Relaxed structures from a DFT study of a Si dangling bond (backed by three Si, a centre of the Pb family) near the interface of Si4O5N2 on Si(001)

They can include metastable forms and reference structures, such as a clean host or a free molecule. Learned potentials proposed many of the starting structures, and made any amorphous part.

A reaction's end (H6N22O54Si154), relaxed in r2SCAN:
236
Lattice="11.5491 0 0 0 11.5491 0 -0.5436 -0.5228 28.8671" pbc="T T T"
O 10.913 7.293 0.174
O 3.3 11.324 0.322
O 0.392 11.35 0.305
Si 9.302 3.833 0.546
Si 10.299 11.4 0.53
O 5.137 6.03 0.578
Si 4.567 7.545 0.642
Si 4.944 11.263 0.614
Si 2.195 3.557 0.651
Si 5.189 3.282 0.817
Si 9.469 7.449 1.016
Si 2.271 7.592 1.016
Si 1.845 11.353 1.122
Si 9.566 1.789 1.81
O 5.568 8.08 1.813
Si 5.471 5.24 2.019
Si 1.801 5.526 2.018
Si 9.562 9.573 1.984
Si 5.49 1.461 2.129
Si 1.843 1.829 2.231
Si 9.392 5.504 2.215
Si 5.546 9.669 2.269
Si 1.824 9.425 2.38
Si 7.589 1.722 3.258
Si 11.36 1.861 3.408
Si 7.398 5.6 3.398
Si 11.414 5.557 3.421
Si 7.62 9.653 3.392
Si 3.659 5.564 3.499
Si 11.352 9.454 3.524
Si 3.705 1.727 3.626
Si 3.704 9.57 3.729
Si 7.505 3.653 4.726
Si 7.509 7.605 4.694
Si 7.592 -0.062 4.816
Si 11.371 7.495 4.81
Si 11.377 11.453 4.782
Si 3.711 3.69 4.908
Si 11.391 3.705 4.854
Si 3.713 7.518 4.865
Si 3.656 11.45 5.046
Si 9.421 7.534 6.126
Si 1.683 -0.109 6.25
Si 9.491 -0.1 6.186
Si 1.76 3.687 6.23
Si 5.655 3.677 6.209
Si 9.426 3.706 6.152
Si 1.751 7.537 6.181
Si 5.655 7.559 6.177
Si 5.671 11.433 6.221
Si 5.663 5.631 7.545
Si 9.436 5.634 7.531
Si 1.726 9.479 7.53
Si 5.636 9.485 7.547
Si 9.464 9.482 7.496
Si 1.743 1.788 7.608
Si 5.643 1.776 7.59
Si 9.474 1.801 7.561
Si 1.762 5.633 7.57
Si 3.698 1.766 8.919
Si 7.56 1.772 8.933
Si 3.713 5.642 8.908
Si 7.553 5.639 8.937
Si 11.373 5.639 8.917
Si 3.667 9.503 8.867
Si 7.564 9.497 8.898
Si 11.373 9.493 8.895
Si -0.166 1.791 8.951
Si 3.678 7.602 10.249
Si -0.155 -0.151 10.302
Si 3.681 -0.157 10.278
Si 7.554 -0.149 10.302
Si -0.15 3.707 10.29
Si 3.704 3.693 10.257
Si 7.553 3.696 10.265
Si -0.155 7.594 10.262
Si 7.559 7.591 10.267
Si 5.6 -0.149 11.64
Si 1.793 3.674 11.639
Si 5.628 3.705 11.609
Si 9.465 3.663 11.616
Si 1.761 7.571 11.648
Si 9.486 7.609 11.624
Si 5.611 7.675 11.59
Si 1.781 -0.157 11.678
Si 9.478 -0.138 11.675
Si 5.591 5.714 12.829
Si 9.524 5.624 12.858
Si 5.601 1.775 12.981
Si 1.776 5.606 12.967
Si 1.769 1.766 13.059
Si 9.472 1.781 13.051
Si 1.816 9.476 13.069
Si 5.633 9.537 13.089
Si 9.466 9.504 13.055
Si 7.558 5.788 14.055
Si -0.179 5.456 14.29
Si 3.745 5.704 14.268
Si -0.162 1.738 14.449
Si 3.724 1.809 14.403
Si 7.5 1.761 14.363
Si -0.144 9.446 14.385
Si 3.73 9.494 14.506
Si 7.572 9.62 14.491
Si 7.365 3.88 15.314
Si -0.089 7.411 15.545
Si 7.585 7.561 15.608
Si 3.669 3.813 15.665
Si -0.194 -0.214 15.803
Si 3.74 -0.076 15.825
Si 3.799 7.509 15.836
Si -0.226 3.615 15.895
Si 7.598 -0.006 15.995
Si 9.076 3.873 16.813
Si 5.62 4.465 16.789
Si 1.769 6.847 16.843
Si 9.545 7.104 16.817
Si 1.736 0.225 16.967
Si 1.826 4.433 16.995
Si 5.825 6.816 16.951
Si 5.597 -0.088 17.301
Si 9.603 -0.047 17.405
N 9.342 5.448 17.456
O 8.237 2.831 17.852
O 5.504 10.026 18.187
O 5.934 3.941 18.348
O 1.529 7.477 18.333
O 9.392 10.198 18.345
N 5.598 1.305 18.408
H 0.723 2.172 18.447
O 10.015 1.094 18.512
O 2.327 4.099 18.546
O 6.337 7 18.511
N 9.846 7.65 18.465
Si 6.812 2.604 18.63
Si 2.069 10.833 18.916
Si 9.755 6.022 18.995
N 0.522 2.464 19.405
Si 9.41 8.985 19.408
N 3.615 -0.331 19.521
O 11.178 5.471 19.537
O 3.582 8.469 19.538
Si 4.577 9.772 19.526
Si 4.41 1.213 19.709
Si 1.976 8.119 19.726
Si 10.764 1.52 19.896
Si 1.909 3.32 19.918
Si 7.178 7.073 19.9
N 1.324 9.696 19.979
N 8.511 5.925 20.145
N 7.859 8.67 20.058
O 7.24 2.338 20.158
N 3.261 2.363 20.466
O -0.233 0.19 20.623
O 10.359 9.3 20.731
O 5.486 9.621 20.841
O 7.537 -0.265 20.883
Si 0.457 5.718 20.914
H 6.173 6.843 20.938
O 1.426 7.061 20.852
O 9.858 2.281 20.991
O 1.45 4.417 21.076
Si 7.082 9.743 21.123
Si 0.105 10.237 21.064
N 5.199 1.076 21.282
Si 6.882 1.189 21.267
Si 8.995 5.633 21.762
H 2.74 0.413 22.046
Si 3.7 1.519 21.998
N 10.726 5.853 22.078
Si 9.043 2.63 22.347
O 8.555 4.162 22.259
O 7.709 1.715 22.559
O 8.095 6.697 22.586
O 0.624 10.356 22.602
O 7.368 9.28 22.658
O 5.638 7.452 23.37
Si 7.233 7.818 23.351
O 3.829 2.005 23.556
O 9.996 2.41 23.618
H 1.329 4.831 23.712
Si 10.933 6.149 23.761
O 10.746 7.736 24.089
Si 0.997 10.876 24.121
N 0.845 5.466 24.332
O 3.211 8.092 24.329
O 2.492 -0.087 24.392
H 7.066 4.373 24.359
O 0.003 0.535 24.53
O 9.631 5.512 24.505
Si 4.695 7.524 24.686
Si 3.554 1.046 24.884
Si 10.462 1.647 24.955
N 7.816 7.741 24.957
N 0.849 9.476 25.094
N 7.096 4.949 25.188
O 4.91 0.308 25.387
O 4.592 6.038 25.369
Si 8.367 6.08 25.35
Si 10.881 8.751 25.351
Si 2.175 8.508 25.531
O 9.767 9.91 25.456
O 9.228 0.915 25.7
N 5.354 8.635 25.821
O 11.056 2.768 25.948
Si 1.343 5.56 25.981
N 7.254 10.558 26.027
O 3.022 1.976 26.098
Si 7.034 8.836 26.055
Si 5.717 5.156 26.175
O 1.807 7.089 26.228
Si 8.883 10.998 26.285
O 2.474 4.488 26.412
Si 5.912 -0.061 26.632
O 2.93 9.404 26.635
O 10.878 7.913 26.73
N 5.086 3.681 26.793
Si 3.395 3.291 27.008
N -0.01 5.254 27.008
N 8.854 6.162 26.973
Si 4.421 9.125 27.163
O 6.483 1.311 27.285
Si -0.396 3.603 27.326
O 6.277 6.049 27.424
Si 10.449 6.511 27.438
O 7.424 8.392 27.576
Si 6.07 2.759 27.923
N 5.072 10.565 27.86
O 9.189 10.953 27.877
Si 7.608 6.807 27.97
O 0.711 2.835 28.205
O 4.342 7.911 28.211
O 9.86 3.551 28.258
O 7.414 3.457 28.489
H 1.204 7.315 28.53
N 3.184 2.975 28.72

A reaction's end (H6N22O54Si154), relaxed in r2SCAN:
236
Lattice="11.5491 0 0 0 11.5491 0 -0.5436 -0.5228 28.8671" pbc="T T T"
O 10.921 7.295 0.158
O 0.406 11.348 0.296
O 3.314 11.32 0.319
Si 10.312 11.411 0.503
Si 9.308 3.84 0.565
O 5.159 6.022 0.585
Si 4.582 7.534 0.646
Si 4.957 11.252 0.621
Si 2.208 3.557 0.655
Si 5.206 3.281 0.822
Si 9.478 7.446 1.002
Si 2.283 7.584 1.01
Si 1.857 11.348 1.117
Si 9.572 1.786 1.808
O 5.572 8.071 1.825
Si 5.482 5.235 2.031
Si 1.805 5.522 2.02
Si 9.564 9.575 1.963
Si 5.497 1.455 2.131
Si 1.85 1.823 2.229
Si 9.389 5.512 2.224
Si 5.548 9.66 2.28
Si 1.829 9.419 2.373
Si 7.595 1.716 3.261
Si 11.365 1.853 3.408
Si 7.401 5.599 3.413
Si 11.415 5.553 3.424
Si 7.627 9.647 3.389
Si 3.661 5.556 3.502
Si 11.352 9.449 3.512
Si 3.709 1.719 3.627
Si 3.701 9.56 3.732
Si 7.508 3.645 4.732
Si 7.51 7.603 4.703
Si 7.595 -0.071 4.817
Si 11.369 7.492 4.809
Si 11.376 11.442 4.78
Si 3.711 3.681 4.911
Si 11.39 3.696 4.855
Si 3.71 7.508 4.868
Si 3.654 11.441 5.047
Si 9.421 7.525 6.132
Si 1.758 3.676 6.232
Si 5.655 3.667 6.214
Si 9.428 3.693 6.159
Si 1.749 7.527 6.183
Si 5.65 7.55 6.18
Si 5.669 11.42 6.219
Si 9.491 11.436 6.19
Si 1.681 11.428 6.251
Si 5.659 5.623 7.55
Si 9.435 5.622 7.536
Si 1.723 9.467 7.533
Si 5.629 9.474 7.549
Si 9.46 9.47 7.506
Si 1.738 1.775 7.609
Si 5.638 1.761 7.591
Si 9.468 1.786 7.568
Si 1.759 5.621 7.574
Si 3.692 1.747 8.92
Si 7.55 1.752 8.939
Si 3.709 5.626 8.916
Si 7.548 5.627 8.94
Si 11.37 5.625 8.924
Si 3.662 9.488 8.872
Si 7.553 9.48 8.902
Si 11.373 9.477 8.903
Si 11.379 1.772 8.956
Si -0.156 -0.168 10.31
Si 3.671 -0.174 10.283
Si 7.539 -0.171 10.311
Si -0.157 3.689 10.292
Si 3.697 3.67 10.262
Si 7.536 3.68 10.264
Si -0.155 7.579 10.275
Si 3.674 7.588 10.258
Si 7.55 7.576 10.276
Si 1.785 3.647 11.642
Si 9.448 3.643 11.604
Si 5.618 3.679 11.622
Si 5.602 7.648 11.606
Si 9.48 7.607 11.629
Si 1.779 -0.177 11.693
Si 5.583 -0.171 11.652
Si 9.47 -0.163 11.672
Si 1.763 7.557 11.665
Si 9.499 5.609 12.834
Si 5.554 5.684 12.85
Si 5.575 1.748 13.001
Si 9.463 1.756 13.034
Si 1.776 5.578 12.967
Si 1.764 1.746 13.072
Si 1.82 9.46 13.094
Si 5.614 9.513 13.101
Si 9.481 9.497 13.078
Si 7.538 5.76 14.044
Si -0.201 5.439 14.246
Si 3.715 5.651 14.32
Si -0.184 1.687 14.437
Si 7.501 1.708 14.358
Si 3.703 1.78 14.441
Si -0.132 9.441 14.429
Si 3.731 9.464 14.543
Si 7.565 9.601 14.485
Si 7.337 3.834 15.285
Si -0.096 7.366 15.524
Si 7.545 7.542 15.587
Si 3.623 3.767 15.749
Si -0.222 3.593 15.816
Si -0.056 -0.209 15.863
Si 3.696 -0.105 15.851
Si 3.742 7.466 15.868
Si 7.607 -0.047 16.028
Si 9.111 3.904 16.699
Si 5.632 4.443 16.786
Si 9.513 7.104 16.766
Si 5.788 6.798 16.939
Si 1.703 6.851 16.929
Si 1.794 0.484 17.033
Si 1.722 4.343 17.056
Si 5.567 -0.053 17.301
Si 9.69 -0.139 17.391
N 9.301 5.446 17.402
O 8.397 2.768 17.853
O 1.38 7.801 18.236
O 5.383 10.107 18.22
O 6.102 3.964 18.335
N 5.658 1.345 18.424
H 9.343 1.972 18.368
N 9.788 7.64 18.415
O 6.296 6.973 18.498
O 9.547 10.245 18.499
O 10.06 1.193 18.587
Si 6.892 2.59 18.621
O 1.969 3.732 18.564
Si 9.71 6.013 18.942
Si 1.847 -0.059 19.272
Si 9.41 8.926 19.439
O 11.131 5.431 19.461
N 3.559 -0.118 19.611
O 3.425 8.65 19.566
Si 4.428 9.93 19.55
Si 1.814 8.364 19.678
Si 4.522 1.31 19.778
Si 7.144 7.066 19.877
N 1.014 1.494 19.969
Si 1.909 3.04 20.027
N 7.812 8.671 20.009
N 1.189 9.982 20.029
Si 10.879 1.329 20.126
O 7.431 2.293 20.106
N 8.49 5.925 20.117
N 3.469 2.514 20.563
O 1.354 7.099 20.687
O 7.566 -0.303 20.821
Si 0.446 5.7 20.819
O 10.387 9.004 20.783
O 5.418 9.7 20.813
O 10.588 -0.043 20.885
O 10.116 2.499 20.933
H 6.15 6.843 20.928
O 1.316 4.288 20.986
Si 7.019 9.74 21.071
Si 7.036 1.175 21.246
Si -0.076 10.174 21.17
N 5.361 1.162 21.331
Si 9.013 5.655 21.729
N 10.745 5.864 22.029
H 2.897 0.513 22.084
Si 3.87 1.607 22.066
O 8.597 4.17 22.231
Si 9.214 2.688 22.303
O 7.963 1.663 22.478
O 8.102 6.708 22.552
O 7.322 9.274 22.606
O 0.554 10.388 22.658
Si 7.232 7.822 23.322
O 5.645 7.431 23.366
O 3.949 2.048 23.636
O 10.15 2.461 23.585
H 1.262 4.735 23.729
Si 10.96 6.163 23.717
O 10.801 7.75 24.064
Si 1.014 10.898 24.157
H 7.068 4.397 24.327
N 0.862 5.463 24.306
O 3.231 8.097 24.33
O 2.519 -0.06 24.37
O 9.646 5.538 24.457
O 0.054 0.565 24.608
Si 4.71 7.517 24.685
Si 3.588 1.047 24.912
N 7.839 7.754 24.922
Si 10.491 1.675 24.954
N 0.88 9.491 25.116
N 7.111 4.958 25.166
Si 8.386 6.09 25.32
Si 10.908 8.76 25.337
O 4.923 0.278 25.415
O 4.603 6.032 25.371
O 9.793 9.923 25.425
Si 2.2 8.509 25.536
O 9.217 0.928 25.618
N 5.38 8.625 25.819
O 11.02 2.79 25.981
Si 1.354 5.554 25.961
Si 7.061 8.836 26.037
N 7.277 10.557 26.021
O 3.037 1.96 26.128
Si 5.735 5.15 26.166
O 1.813 7.084 26.208
Si 8.905 11.017 26.247
O 2.483 4.476 26.393
O 2.961 9.389 26.647
Si 5.937 -0.075 26.651
O 10.885 7.919 26.713
N 5.103 3.677 26.791
N 8.874 6.16 26.943
Si 3.409 3.293 27.013
N 0.01 5.262 27.005
Si 4.454 9.108 27.169
O 6.498 1.303 27.296
Si -0.384 3.623 27.352
O 6.298 6.04 27.415
Si 10.464 6.516 27.422
O 7.457 8.386 27.554
O 9.231 11.001 27.838
Si 6.087 2.757 27.925
Si 7.63 6.799 27.95
N 5.104 10.544 27.876
O 0.733 2.836 28.201
O 4.373 7.891 28.212
O 9.898 3.599 28.318
O 7.442 3.45 28.472
H 1.219 7.303 28.522
N 3.2 2.987 28.726

A reaction's end (H6N22O54Si154), relaxed in r2SCAN:
236
Lattice="11.5491 0 0 0 11.5491 0 -0.5436 -0.5228 28.8671" pbc="T T T"
O 10.912 7.292 0.157
O 3.306 11.324 0.322
O 0.399 11.352 0.298
Si 10.304 11.416 0.5
Si 9.298 3.84 0.561
O 5.152 6.023 0.589
Si 4.948 11.251 0.628
Si 2.194 3.56 0.66
Si 4.573 7.534 0.651
Si 5.192 3.283 0.827
Si 9.469 7.447 1.002
Si 2.273 7.586 1.011
Si 1.849 11.351 1.119
Si 9.562 1.788 1.808
O 5.558 8.071 1.834
Si 5.474 5.235 2.035
Si 1.794 5.526 2.023
Si 9.554 9.578 1.959
Si 5.487 1.456 2.134
Si 1.84 1.826 2.233
Si 9.383 5.513 2.222
Si 5.536 9.661 2.286
Si 1.82 9.422 2.374
Si 7.586 1.719 3.262
Si 11.354 1.858 3.409
Si 7.394 5.601 3.412
Si 11.405 5.557 3.425
Si 7.619 9.651 3.388
Si 3.652 5.559 3.504
Si 11.341 9.453 3.51
Si 3.699 1.722 3.631
Si 3.689 9.564 3.736
Si 7.499 3.648 4.733
Si 7.501 7.607 4.701
Si 7.585 -0.068 4.817
Si 11.358 7.497 4.808
Si 11.365 11.446 4.78
Si 3.701 3.686 4.914
Si 11.38 3.701 4.857
Si 3.699 7.512 4.871
Si 3.643 11.445 5.05
Si 9.411 7.531 6.132
Si 9.48 -0.107 6.19
Si 1.747 3.682 6.235
Si 5.646 3.672 6.215
Si 9.418 3.699 6.161
Si 1.737 7.533 6.184
Si 5.642 7.556 6.18
Si 5.66 11.424 6.221
Si 1.669 11.434 6.252
Si 5.651 5.629 7.55
Si 9.424 5.629 7.536
Si 1.71 9.473 7.533
Si 9.449 9.476 7.505
Si 1.726 1.78 7.611
Si 5.629 1.766 7.592
Si 9.458 1.792 7.569
Si 1.747 5.628 7.576
Si 5.621 9.479 7.551
Si 3.682 1.752 8.919
Si 7.54 1.76 8.941
Si 3.699 5.635 8.914
Si 7.539 5.635 8.942
Si 11.358 5.633 8.926
Si 3.65 9.495 8.869
Si 7.545 9.488 8.904
Si 11.36 9.484 8.903
Si 11.368 1.779 8.958
Si -0.171 -0.162 10.311
Si 3.661 -0.169 10.282
Si 7.53 -0.163 10.313
Si -0.17 3.697 10.293
Si 3.687 3.679 10.258
Si 7.527 3.689 10.265
Si -0.17 7.588 10.275
Si 3.662 7.597 10.255
Si 7.542 7.584 10.279
Si 9.438 3.648 11.61
Si 1.775 3.655 11.637
Si 5.606 3.688 11.619
Si 9.471 7.616 11.637
Si 5.592 7.67 11.602
Si 1.766 -0.173 11.688
Si 5.572 -0.165 11.651
Si 9.457 -0.154 11.679
Si 1.75 7.568 11.661
Si 9.485 5.614 12.84
Si 5.549 5.701 12.833
Si 5.571 1.758 12.996
Si 9.444 1.766 13.045
Si 1.757 5.587 12.96
Si 1.748 1.753 13.062
Si 1.806 9.466 13.093
Si 5.615 9.527 13.11
Si 9.463 9.506 13.087
Si 7.521 5.777 14.042
Si -0.211 5.436 14.257
Si 3.706 5.688 14.295
Si -0.19 1.674 14.437
Si 7.48 1.712 14.372
Si 3.69 1.774 14.421
Si -0.143 9.459 14.429
Si 3.72 9.486 14.538
Si 7.558 9.633 14.512
Si 7.323 3.849 15.273
Si -0.131 7.379 15.515
Si 7.532 7.555 15.588
Si 3.616 3.783 15.688
Si -0.297 3.569 15.825
Si -0.096 -0.207 15.876
Si 3.688 -0.09 15.86
Si 3.741 7.488 15.863
Si 7.626 -0.017 16.065
Si 9.041 3.86 16.761
Si 5.614 4.451 16.779
Si 9.489 7.089 16.775
Si 1.677 4.401 16.906
Si 5.779 6.804 16.943
Si 1.684 6.905 16.901
Si 1.776 0.493 17.023
Si 5.564 -0.052 17.305
N 9.28 5.429 17.41
Si 9.704 -0.04 17.476
O 8.269 2.784 17.805
O 1.36 7.801 18.238
O 5.351 10.098 18.21
O 5.973 3.936 18.344
N 9.774 7.629 18.42
N 5.639 1.325 18.452
H 3.229 3.811 18.515
O 6.278 6.962 18.507
O 9.481 10.234 18.463
O 10.207 1.128 18.556
Si 6.867 2.597 18.623
O 2.257 3.759 18.579
Si 9.691 6.003 18.946
Si 1.837 -0.055 19.261
Si 9.39 8.938 19.423
O 11.126 5.426 19.453
N 3.541 -0.13 19.634
O 3.404 8.643 19.569
Si 4.413 9.919 19.55
Si 1.79 8.378 19.678
Si 4.533 1.268 19.811
Si 7.133 7.061 19.884
N 1.01 1.522 19.966
N 7.799 8.661 20.011
N 1.167 9.994 20.019
Si 10.835 1.334 20.051
O 7.365 2.337 20.134
Si 1.91 2.981 20.14
N 8.476 5.915 20.123
N 3.489 2.506 20.607
O 1.336 7.104 20.684
O 7.559 -0.303 20.799
Si 0.421 5.716 20.815
O 10.367 9.031 20.77
O 5.408 9.691 20.807
O 10.606 0.003 20.93
O 10.113 2.512 20.908
O 1.307 4.293 20.947
H 6.139 6.834 20.934
Si 7.012 9.741 21.064
Si 7.042 1.175 21.244
Si -0.095 10.199 21.169
N 5.363 1.118 21.365
Si 8.994 5.643 21.734
N 10.733 5.86 22.029
H 2.893 0.507 22.109
Si 3.89 1.578 22.106
O 8.592 4.161 22.241
Si 9.228 2.679 22.28
O 7.983 1.645 22.471
O 8.091 6.705 22.555
O 7.313 9.278 22.602
O 0.564 10.365 22.656
Si 7.224 7.826 23.32
O 5.637 7.435 23.368
O 10.162 2.467 23.571
O 3.955 2.04 23.666
Si 10.95 6.164 23.719
H 1.178 4.661 23.772
O 10.801 7.749 24.064
Si 1.008 10.89 24.152
H 7.064 4.391 24.329
N 0.854 5.46 24.302
O 3.225 8.101 24.334
O 2.513 -0.066 24.381
O 9.636 5.54 24.456
O 0.048 0.558 24.595
Si 4.703 7.519 24.689
Si 3.579 1.035 24.936
Si 10.49 1.674 24.939
N 7.832 7.756 24.921
N 0.874 9.49 25.123
N 7.1 4.958 25.166
Si 8.375 6.091 25.319
Si 10.902 8.759 25.339
O 4.913 0.267 25.432
O 4.593 6.034 25.372
O 9.787 9.921 25.425
Si 2.193 8.508 25.54
O 9.214 0.93 25.606
N 5.375 8.626 25.823
O 11.027 2.783 25.972
Si 1.342 5.55 25.961
Si 7.056 8.837 26.038
N 7.273 10.559 26.026
O 3.024 1.951 26.147
Si 5.725 5.149 26.166
O 1.8 7.08 26.203
Si 8.901 11.021 26.243
O 2.47 4.47 26.389
Si 5.934 -0.078 26.663
O 10.875 7.915 26.712
O 2.954 9.382 26.656
N 5.091 3.676 26.793
N 8.863 6.158 26.943
Si 3.397 3.292 27.019
N 0 5.256 27.006
Si 4.449 9.105 27.175
O 6.49 1.304 27.305
Si -0.394 3.615 27.346
O 6.288 6.04 27.414
Si 10.454 6.512 27.421
O 7.451 8.385 27.555
O 9.229 11.011 27.834
Si 6.074 2.758 27.929
Si 7.621 6.798 27.95
N 5.1 10.539 27.886
O 0.718 2.835 28.208
O 4.37 7.888 28.218
O 9.876 3.583 28.298
O 7.423 3.457 28.482
H 1.211 7.304 28.522
N 3.187 2.993 28.733

A reaction's end (H6N22O54Si154), relaxed in HSE06:
236
Lattice="11.5491 0 0 0 11.5491 0 -0.5436 -0.5228 28.8671" pbc="T T T"
O 10.911 7.288 0.175
O 0.374 11.347 0.327
O 3.281 11.308 0.325
Si 9.296 3.816 0.576
O 5.129 6.028 0.595
Si 4.925 11.245 0.603
Si 10.284 11.384 0.56
Si 2.202 3.556 0.669
Si 4.56 7.541 0.652
Si 5.186 3.281 0.83
Si 9.467 7.442 1.009
Si 2.268 7.582 1.045
Si 1.832 11.346 1.132
Si 9.565 1.777 1.837
O 5.576 8.085 1.802
Si 5.462 5.242 2.035
Si 1.802 5.518 2.043
Si 9.556 9.559 2.005
Si 5.48 1.448 2.127
Si 1.844 1.823 2.242
Si 9.375 5.504 2.226
Si 5.537 9.667 2.27
Si 1.815 9.422 2.396
Si 7.579 1.716 3.267
Si 11.362 1.858 3.424
Si 7.387 5.603 3.416
Si 11.403 5.553 3.43
Si 7.609 9.651 3.401
Si 3.656 5.563 3.517
Si 11.346 9.448 3.542
Si 3.706 1.721 3.635
Si 3.7 9.568 3.735
Si 7.499 3.649 4.734
Si 7.502 7.608 4.707
Si 7.588 -0.064 4.826
Si 11.366 7.489 4.822
Si 11.376 11.45 4.793
Si 3.713 3.686 4.918
Si 11.387 3.704 4.865
Si 3.71 7.519 4.876
Si 3.656 11.446 5.055
Si 9.415 7.535 6.136
Si 9.489 -0.099 6.194
Si 1.759 3.689 6.236
Si 5.655 3.679 6.221
Si 9.421 3.706 6.16
Si 1.748 7.539 6.188
Si 5.65 7.564 6.189
Si 5.67 11.434 6.23
Si 1.683 -0.109 6.258
Si 9.432 5.635 7.538
Si 1.726 9.481 7.536
Si 9.464 9.484 7.504
Si 1.743 1.79 7.612
Si 5.643 1.778 7.599
Si 9.472 1.802 7.567
Si 1.762 5.636 7.575
Si 5.663 5.637 7.554
Si 5.635 9.489 7.558
Si 3.697 1.771 8.924
Si 7.56 1.775 8.94
Si 7.551 5.647 8.947
Si 11.371 5.645 8.92
Si 3.712 5.65 8.911
Si 3.665 9.51 8.873
Si 7.565 9.501 8.904
Si 11.375 9.498 8.901
Si -0.166 1.795 8.955
Si 3.682 -0.15 10.283
Si -0.151 -0.145 10.306
Si 7.557 -0.145 10.308
Si -0.148 3.714 10.289
Si 3.703 3.703 10.256
Si 7.551 3.7 10.268
Si -0.152 7.6 10.268
Si 3.678 7.609 10.253
Si 7.564 7.601 10.279
Si 5.603 -0.143 11.643
Si 1.795 3.684 11.637
Si 5.624 3.709 11.609
Si 9.467 3.677 11.611
Si 9.495 7.631 11.634
Si 5.611 7.686 11.593
Si 1.784 -0.148 11.684
Si 9.482 -0.128 11.677
Si 1.765 7.579 11.654
Si 5.597 5.72 12.821
Si 9.531 5.639 12.852
Si 5.586 1.781 12.983
Si 9.474 1.797 13.04
Si 1.785 5.612 12.97
Si 1.772 1.781 13.057
Si 1.823 9.484 13.072
Si 5.633 9.546 13.094
Si 9.484 9.527 13.074
Si 7.564 5.81 14.044
Si 7.496 1.787 14.341
Si -0.174 5.483 14.287
Si 3.76 5.691 14.266
Si -0.162 1.751 14.434
Si 3.715 1.781 14.418
Si -0.12 9.491 14.41
Si 3.732 9.5 14.513
Si 7.573 9.642 14.488
Si 7.38 3.903 15.303
Si -0.063 7.437 15.54
Si 7.603 7.577 15.601
Si 3.694 3.794 15.659
Si -0.116 -0.158 15.829
Si 3.822 7.501 15.814
Si 3.663 -0.094 15.864
Si -0.214 3.632 15.868
Si 7.573 0.035 15.967
Si 9.089 3.908 16.804
Si 5.64 4.467 16.786
Si 1.8 6.832 16.816
Si 9.571 7.132 16.809
Si 5.845 6.816 16.938
Si 1.85 4.426 16.961
Si 1.738 0.47 17.072
Si 5.558 -0.054 17.281
Si 9.599 -0.027 17.325
N 9.384 5.478 17.46
O 8.264 2.83 17.827
O 5.464 10.089 18.199
O 9.283 10.182 18.183
O 5.973 3.943 18.342
O 1.582 7.427 18.323
N 5.566 1.335 18.391
O 10.038 1.008 18.543
O 2.294 4.138 18.539
O 6.367 6.997 18.494
N 9.869 7.697 18.462
Si 6.831 2.592 18.607
H 0.102 3.101 18.562
Si 9.788 6.074 18.993
Si 1.876 11.017 19.104
Si 9.375 9.066 19.333
N 0.378 2.679 19.442
N 3.533 -0.298 19.546
O 3.634 8.451 19.499
Si 4.524 9.819 19.518
O -0.349 5.52 19.556
Si 4.364 1.236 19.679
Si 2.051 8.072 19.701
Si 10.884 1.445 19.838
Si 1.885 3.366 19.91
Si 7.206 7.095 19.876
N 7.862 8.7 20.03
N 1.386 9.6 20.005
O 7.316 2.271 20.109
N 8.543 5.968 20.135
O 0.406 0.193 20.231
N 3.169 2.34 20.458
O 10.311 9.611 20.609
O 5.452 9.656 20.827
Si 0.495 5.748 20.927
H 6.206 6.883 20.925
O 1.489 7.056 20.856
O 7.499 -0.288 20.956
Si 0.195 10.244 21.01
O 1.504 4.467 21.094
Si 7.045 9.719 21.121
N 5.186 1.166 21.236
O 9.984 1.702 21.154
Si 6.873 1.19 21.251
Si 9.05 5.58 21.721
Si 3.687 1.528 21.987
O 8.835 4.006 21.99
H 2.788 0.376 22.056
N 10.756 5.905 22.079
Si 9.127 2.462 22.322
O 7.686 1.736 22.546
O 8.047 6.503 22.61
O 7.346 9.147 22.615
O 0.525 10.511 22.567
Si 7.206 7.694 23.317
O 5.609 7.36 23.354
O 3.819 2.003 23.547
O 9.959 2.362 23.683
H 1.405 4.936 23.681
Si 10.926 6.126 23.774
O 10.703 7.7 24.131
Si 0.967 10.897 24.127
N 0.832 5.436 24.346
O 3.207 8.034 24.307
O 2.461 -0.067 24.373
H 7.097 4.25 24.441
O 9.624 5.452 24.482
O -0.019 0.518 24.62
Si 4.687 7.469 24.68
Si 3.543 1.046 24.874
N 7.786 7.68 24.926
Si 10.429 1.622 25.026
N 0.845 9.445 25.022
N 7.107 4.898 25.212
Si 8.372 6.04 25.338
O 4.885 0.281 25.372
O 4.604 5.997 25.386
Si 10.878 8.735 25.365
Si 2.171 8.479 25.494
O 9.757 9.882 25.494
O 9.202 0.88 25.762
N 5.337 8.598 25.802
O 11.006 2.754 26.006
Si 1.343 5.541 25.986
Si 7.018 8.797 26.021
N 7.233 10.523 26.019
O 3.028 1.973 26.093
Si 5.73 5.122 26.194
O 1.807 7.073 26.215
Si 8.856 10.957 26.324
O 2.477 4.477 26.422
Si 5.885 -0.096 26.619
O 2.92 9.383 26.591
N 5.09 3.656 26.81
O 10.915 7.917 26.753
Si 3.397 3.28 27.017
N -0.008 5.248 27.013
N 8.877 6.166 26.952
Si 4.401 9.094 27.145
O 6.441 1.272 27.284
Si -0.403 3.608 27.365
O 6.298 6.017 27.435
Si 10.463 6.513 27.442
O 7.419 8.367 27.54
N 5.045 10.532 27.846
Si 6.065 2.723 27.934
O 9.15 10.905 27.915
Si 7.626 6.795 27.951
O 0.713 2.843 28.228
O 4.306 7.892 28.203
O 9.877 3.59 28.327
O 7.429 3.384 28.487
H 1.208 7.288 28.553
N 3.185 2.969 28.728
